Relaxed surfaces of HfSbCo (F-43m)

Miller indices refer to the conventional cell with roughly a = 6.0 Å. A slab's termination, or an adsorbate's site, needn't be the most stable one. Unless it was free, the lattice is the bulk crystal's, which may come from another functional.

A (111) slab (4 Co, 4 Hf and 4 Sb atoms), relaxed in r2SCAN with the first 6 atoms held:
12
Lattice="4.2627 0 0 -2.1313 3.6916 0 0 0 27.1816" pbc="T T F"
Sb 2.131 1.231 10.98
Co 0 0 11.851
Hf 0 2.461 12.721
Sb 0 0 14.461
Co 0 2.461 15.331
Hf 2.131 1.231 16.201
Sb 0 2.461 7.608
Co 2.131 1.231 8.38
Hf 0 0 9.222
Sb 0 2.461 17.953
Co 2.131 1.231 18.813
Hf 0 0 19.651

A (110) slab (7 Co, 7 Hf and 7 Sb atoms), relaxed in r2SCAN:
21
Lattice="4.2627 0 0 0 6.0283 0 0 0 27.788" pbc="T T F"
Sb 0 3.07 7.346
Hf 0 0.029 7.608
Co 2.131 1.489 7.66
Hf 2.131 2.978 9.582
Co 0 4.564 9.626
Sb 2.131 5.994 9.668
Co 2.131 1.494 11.77
Sb 0 3.007 11.752
Hf 0 6.026 11.773
Hf 2.131 3.003 13.894
Co 0 4.513 13.894
Sb 2.131 6.016 13.894
Co 2.131 1.494 16.018
Sb 0 3.007 16.036
Hf 0 6.026 16.015
Sb 2.131 5.994 18.12
Hf 2.131 2.978 18.206
Co 0 4.564 18.162
Co 2.131 1.489 20.128
Hf 0 0.029 20.18
Sb 0 3.07 20.442

A (100) slab (10 Co, 10 Hf and 10 Sb atoms), relaxed in r2SCAN:
30
Lattice="6.0283 0 0 0 6.0283 0 0 0 30.0708" pbc="T T F"
Co 1.507 4.521 7.809
Sb 3.091 0.077 8.89
Sb 5.951 2.937 8.89
Hf 2.959 3.069 9.086
Hf 0.055 5.973 9.086
Co 1.507 1.507 10.545
Co 4.521 4.521 10.545
Sb 6.024 0.004 12.045
Hf 0.005 3.02 11.992
Sb 3.018 3.01 12.045
Hf 3.009 6.023 11.992
Co 4.521 1.507 13.522
Co 1.507 4.521 13.527
Hf 0.001 0 15.035
Sb 3.015 0 15.035
Hf 3.013 3.014 15.035
Sb 6.027 3.014 15.035
Co 1.507 1.507 16.544
Co 4.521 4.521 16.549
Sb 3.018 3.018 18.026
Sb 6.024 6.024 18.026
Hf 3.009 0.006 18.079
Hf 0.005 3.009 18.079
Co 4.521 1.507 19.526
Co 1.507 4.521 19.526
Hf 0.055 0.055 20.985
Hf 2.959 2.959 20.985
Sb 5.951 3.091 21.181
Sb 3.091 5.951 21.181
Co 1.507 1.507 22.262

A (331) slab (10 Co, 10 Hf and 10 Sb atoms), relaxed in r2SCAN with the first 12 atoms held:
30
Lattice="4.2627 0 0 2.1313 9.2903 0 0 0 28.1384" pbc="T T F"
Sb 4.263 3.912 11.649
Co 2.131 2.445 11.995
Hf 4.263 0.978 12.34
Sb 2.131 7.334 13.032
Co 4.263 5.868 13.378
Hf 2.131 4.401 13.723
Sb 2.131 1.467 14.415
Co 0 0 14.761
Hf 4.263 7.823 15.106
Sb 4.263 4.89 15.798
Co 2.131 3.423 16.144
Hf 4.263 1.956 16.489
Sb 4.263 2.797 7.582
Co 2.131 1.446 8.005
Hf 2.131 9.212 8.292
Sb 2.131 6.33 8.764
Co 4.263 4.845 9.21
Hf 2.131 3.426 9.555
Sb 2.131 0.467 10.314
Co 2.131 8.333 10.6
Hf 4.263 6.81 10.907
Sb 2.131 8.303 17.204
Co 4.263 6.886 17.548
Hf 2.131 5.356 17.916
Sb 2.131 2.375 18.517
Co 4.263 0.979 18.895
Hf 4.263 8.764 19.301
Co 2.131 4.277 20.137
Sb 4.263 5.88 20.081
Hf 4.263 2.888 20.5

A (210) slab (10 Co, 10 Hf and 10 Sb atoms), relaxed in r2SCAN with the first 12 atoms held:
30
Lattice="6.0283 0 0 -3.0142 6.7399 0 0 0 27.8057" pbc="T T F"
Hf 0 1.348 11.544
Sb 3.014 1.348 11.544
Co 1.507 6.066 12.218
Sb 0 4.044 12.892
Hf 3.014 4.044 12.892
Co 1.507 2.022 13.566
Sb 0 0 14.24
Hf 3.014 0 14.24
Co -1.507 4.718 14.914
Hf 0 2.696 15.588
Sb 3.014 2.696 15.588
Co 4.521 0.674 16.262
Sb -0.103 6.686 7.392
Hf 5.959 0.058 7.695
Co 1.576 4.779 8.306
Hf 3.058 2.636 8.832
Sb 0.026 2.752 8.775
Co 1.464 0.675 9.555
Hf 0.032 5.4 10.176
Sb 3.049 5.359 10.236
Co 4.506 3.356 10.853
Sb 0.027 5.424 16.914
Hf 3.037 5.365 16.968
Co 1.456 3.368 17.584
Sb 0.026 1.275 18.333
Hf 3.036 1.409 18.277
Co -1.503 6.002 18.84
Hf -0.087 3.99 19.488
Sb 2.887 4.132 19.794
Co 4.487 2.159 20.105
